Relaxed crystal structures

CeS (Fm-3m), relaxed in PBE:
{"group": "Fm-3m", "cell": {"a": 5.686}, "sites": [["Ce", "4a", 0, 0, 0], ["S", "4b", 0.5, 0.5, 0.5]]}

Ce3S4 (I-43d), relaxed in PBE:
{"group": "I-43d", "cell": {"a": 8.556}, "sites": [["Ce", "12a", 0.375, 0, 0.25], ["S", "16c", 0.0755, 0.0755, 0.0755]]}

NaCeS2 (R-3m), relaxed in PBE:
{"group": "R-3m", "cell": {"a": 4.162, "c": 20.02}, "sites": [["Na", "3a", 0, 0, 0], ["Ce", "3b", 0, 0, 0.5], ["S", "6c", 0, 0, 0.244]]}

CeScS2 (R-3m), relaxed in PBE:
{"group": "R-3m", "cell": {"a": 3.814, "c": 19.428}, "sites": [["Sc", "3a", 0, 0, 0], ["Ce", "3b", 0, 0, 0.5], ["S", "6c", 0, 0, 0.2595]]}

ScS (Fm-3m), no spin, relaxed in PBE:
{"group": "Fm-3m", "cell": {"a": 5.217}, "sites": [["Sc", "4a", 0, 0, 0], ["S", "4b", 0.5, 0.5, 0.5]]}

CaCeS2 (R-3m), relaxed in PBE:
{"group": "R-3m", "cell": {"a": 4.02, "c": 20.153}, "sites": [["Ca", "3a", 0, 0, 0], ["Ce", "3b", 0, 0, 0.5], ["S", "6c", 0, 0, 0.2522]]}

CeAsS (P4/nmm), relaxed in PBE:
{"group": "P4/nmm", "origin": 2, "cell": {"a": 3.947, "c": 8.464}, "sites": [["Ce", "2c", 0.25, 0.25, 0.2885], ["As", "2a", 0.75, 0.25, 0], ["S", "2c", 0.25, 0.25, 0.6332]]}

PrAsS (Pnma), no spin, relaxed in PBE:
{"group": "Pnma", "cell": {"a": 17.727, "b": 3.948, "c": 4.007}, "sites": [["Pr", "4c", 0.1456, 0.25, 0.2676], ["S", "4c", 0.3134, 0.25, 0.2652], ["As", "4c", 0.0018, 0.25, 0.7907]]}

CeYS2 (R-3m), relaxed in PBE:
{"group": "R-3m", "cell": {"a": 3.951, "c": 19.747}, "sites": [["Y", "3a", 0, 0, 0], ["Ce", "3b", 0, 0, 0.5], ["S", "6c", 0, 0, 0.2542]]}

CeScS2 (P-3m1), relaxed in PBE:
{"group": "P-3m1", "cell": {"a": 3.728, "c": 6.935}, "sites": [["Sc", "1a", 0, 0, 0], ["Ce", "1b", 0, 0, 0.5], ["S", "2d", "1/3", "2/3", 0.219]]}

CeB2S (P4/mmm), relaxed in PBE:
{"group": "P4/mmm", "cell": {"a": 4.088, "c": 11.849}, "sites": [["Ce", "2g", 0, 0, 0.1514], ["Ce", "1d", 0.5, 0.5, 0.5], ["S", "2h", 0.5, 0.5, 0.2597], ["S", "1b", 0, 0, 0.5], ["B", "2h", 0.5, 0.5, 0.1041], ["B", "4n", 0.1962, 0.5, 0]]}

CeScS2 (Fd-3m), relaxed in PBE:
{"group": "Fd-3m", "origin": 2, "cell": {"a": 10.926}, "sites": [["Ce", "16c", 0, 0, 0], ["Sc", "16d", 0.5, 0.5, 0.5], ["S", "32e", 0.259, 0.259, 0.259]]}

CeTiS2 (P-3m1), relaxed in PBE:
{"group": "P-3m1", "cell": {"a": 3.535, "c": 6.989}, "sites": [["Ti", "1a", 0, 0, 0], ["Ce", "1b", 0, 0, 0.5], ["S", "2d", "1/3", "2/3", 0.2093]]}
